Relaxed crystal structures

BiNi3O6 (R-3m), relaxed in r2SCAN+U+rVV10:
{"group": "R-3m", "cell": {"a": 7.074, "c": 6.895}, "sites": [["Bi", "3a", 0, 0, 0], ["Ni", "9e", 0.5, 0, 0], ["O", "18h", 0.1348, 0.8652, 0.6438]]}

BiNi3O6 (R3), relaxed in r2SCAN+U+rVV10:
{"group": "R3", "cell": {"a": 5.157, "c": 13.775}, "sites": [["Bi", "3a", 0, 0, 0.153], ["Ni", "3a", 0, 0, 0.3572], ["Ni", "3a", 0, 0, 0.6558], ["Ni", "3a", 0, 0, 0.8601], ["O", "9b", 0.3116, 0.0162, 0.2625], ["O", "9b", 0.7173, 0.0256, 0.7607]]}

BiNi3O6 (C2), relaxed in r2SCAN+U+rVV10:
{"group": "C2", "cell": {"a": 5.279, "b": 9.066, "c": 5.01, "beta": 107.36}, "sites": [["Bi", "2a", 0, 0, 0], ["Ni", "2a", 0, 0.3314, 0], ["Ni", "2a", 0, 0.6645, 0], ["Ni", "2b", 0, 0.5003, 0.5], ["O", "4c", 0.2122, 0.4921, 0.2264], ["O", "4c", 0.2309, 0.3357, 0.7807], ["O", "4c", 0.2481, 0.1616, 0.2312]]}

BiNi3O6 (Pnma), relaxed in r2SCAN+U+rVV10:
{"group": "Pnma", "cell": {"a": 9.002, "b": 8.613, "c": 10.774}, "sites": [["Bi", "8d", 0.7449, 0.5496, 0.6666], ["Ni", "4c", 0.4123, 0.25, 0.1015], ["Ni", "8d", 0.4231, 0.5879, 0.0956], ["Ni", "4c", 0.4332, 0.25, 0.6243], ["Ni", "8d", 0.4308, 0.5849, 0.6067], ["O", "4c", 0.2068, 0.25, 0.1673], ["O", "8d", 0.2213, 0.5813, 0.1533], ["O", "4c", 0.1133, 0.25, 0.482], ["O", "8d", 0.1133, 0.5745, 0.4785], ["O", "4c", 0.5225, 0.25, 0.8012], ["O", "8d", 0.5258, 0.5694, 0.79], ["O", "4c", 0.4125, 0.25, 0.4223], ["O", "8d", 0.4234, 0.5852, 0.4238]]}

BiNi3O6 (R-3), relaxed in r2SCAN+U+rVV10:
{"group": "R-3", "cell": {"a": 5.15, "c": 27.757}, "sites": [["Bi", "6c", 0, 0, 0.0737], ["Ni", "6c", 0, 0, 0.176], ["Ni", "6c", 0, 0, 0.4272], ["Ni", "6c", 0, 0, 0.3266], ["O", "18f", 0.6927, 0.9961, 0.1276], ["O", "18f", 0.6226, 0.6497, 0.0426]]}

BiNi3O6 (Pbcm), relaxed in r2SCAN+U+rVV10:
{"group": "Pbcm", "cell": {"a": 4.907, "b": 6.941, "c": 12.063}, "sites": [["Bi", "4d", 1.0343, 0.8347, 0.75], ["Ni", "8e", 0.5025, 0.653, 0.594], ["Ni", "4a", 0, 0, 0], ["O", "8e", 0.1516, 0.5565, 0.6369], ["O", "8e", 0.6708, 0.4058, 0.5715], ["O", "4c", 0.8135, 0.75, 0.5], ["O", "4d", 0.647, 0.6918, 0.75]]}

BiNi3O6 (Pc), relaxed in r2SCAN+U+rVV10:
{"group": "Pn", "cell": {"a": 5.137, "b": 5.275, "c": 7.532, "beta": 89.05}, "sites": [["Bi", "2a", 0.752, 0.7959, 0.11], ["Ni", "2a", 0.7506, 0.2311, 0.8834], ["Ni", "2a", 0.2519, 0.7138, 0.887], ["Ni", "2a", 0.2484, 0.2826, 0.1006], ["O", "2a", 0.5868, 0.8692, 0.8352], ["O", "2a", 0.6196, 0.1721, 0.1395], ["O", "2a", 0.8998, 0.6192, 0.342], ["O", "2a", 0.3789, 0.6519, 0.1452], ["O", "2a", 0.0637, 0.0057, -0.0263], ["O", "2a", 0.9639, 0.5133, 0.9764]]}

BiNi3O6 (Pc), relaxed in r2SCAN+U+rVV10:
{"group": "Pc", "cell": {"a": 7.481, "b": 5.203, "c": 5.305, "beta": 91.16}, "sites": [["Bi", "2a", 0, 0.2462, 0], ["Ni", "2a", 0.2581, 0.2485, 0.5678], ["Ni", "2a", 0.5068, 0.2511, 0.0713], ["Ni", "2a", 0.6984, 0.2551, 0.5053], ["O", "2a", 0.1365, 0.0488, 0.2889], ["O", "2a", 0.2611, 0.3965, 0.9331], ["O", "2a", 0.4732, 0.1019, 0.4224], ["O", "2a", 0.6022, 0.4451, 0.7833], ["O", "2a", 0.7703, 0.0976, 0.167], ["O", "2a", 0.9418, 0.3707, 0.6149]]}

BiNi3O6 (P212121), relaxed in r2SCAN+U+rVV10:
{"group": "P2_12_12_1", "cell": {"a": 9.041, "b": 8.735, "c": 10.588}, "sites": [["Bi", "4a", 0.7616, 0.2707, 0.9088], ["Bi", "4a", 0.7599, 0.8776, 0.9149], ["Ni", "4a", 0.4185, 0.2518, 0.3496], ["Ni", "4a", 0.4121, 0.5831, 0.352], ["Ni", "4a", 0.4134, 0.9196, 0.3499], ["Ni", "4a", 0.4422, 0.2527, 0.8615], ["Ni", "4a", 0.4537, 0.5839, 0.8615], ["Ni", "4a", 0.4294, 0.9178, 0.8723], ["O", "4a", 0.2158, 0.2511, 0.4084], ["O", "4a", 0.1945, 0.5907, 0.408], ["O", "4a", 0.1991, 0.8998, 0.4095], ["O", "4a", 0.1076, 0.2431, 0.7186], ["O", "4a", 0.121, 0.5938, 0.7269], ["O", "4a", 0.1164, 0.9036, 0.7312], ["O", "4a", 0.5211, 0.2513, 0.0289], ["O", "4a", 0.5188, 0.5955, 0.0413], ["O", "4a", 0.5447, 0.9076, 0.0362], ["O", "4a", 0.4121, 0.2526, 0.687], ["O", "4a", 0.4227, 0.596, 0.6743], ["O", "4a", 0.4177, 0.9027, 0.6778]]}

BiNi3O6 (Pc), relaxed in r2SCAN+U+rVV10:
{"group": "Pc", "cell": {"a": 5.176, "b": 5.401, "c": 14.87, "beta": 89.81}, "sites": [["Bi", "2a", 0.752, 0.568, 0.052], ["Ni", "2a", 0.7527, 1.0039, 0.9479], ["Ni", "2a", 0.2528, 0.4996, 0.9457], ["Ni", "2a", 0.2527, 0.0689, 0.0523], ["O", "2a", 0.5985, 0.6504, 0.9196], ["O", "2a", 0.6142, 0.936, 0.0758], ["O", "2a", 0.4057, 0.1511, 0.9251], ["O", "2a", 0.3829, 0.426, 0.0749], ["O", "2a", 0.059, 0.7928, 0.9932], ["O", "2a", 0.9588, 0.2838, 0.9944], ["Bi", "2a", 0.2564, 0.013, 0.3087], ["Ni", "2a", 0.2533, 0.4423, 0.1995], ["Ni", "2a", 0.7543, 0.9444, 0.2004], ["Ni", "2a", 0.7511, 0.5054, 0.3033], ["O", "2a", 0.0885, 0.1107, 0.1764], ["O", "2a", 0.1216, 0.3931, 0.325], ["O", "2a", 0.9195, 0.6155, 0.1791], ["O", "2a", 0.8759, 0.8839, 0.3269], ["O", "2a", 0.5572, 0.2296, 0.2418], ["O", "2a", 0.4583, 0.7258, 0.2408]]}

BiNi3O6 (P-31c), relaxed in r2SCAN+U+rVV10:
{"group": "P-31c", "cell": {"a": 5.158, "c": 9.263}, "sites": [["Bi", "2a", 0, 0, 0.25], ["Ni", "2c", "1/3", "2/3", 0.25], ["Ni", "4f", "1/3", "2/3", 0.5313], ["O", "12i", 0.0324, 0.3629, 0.1255]]}
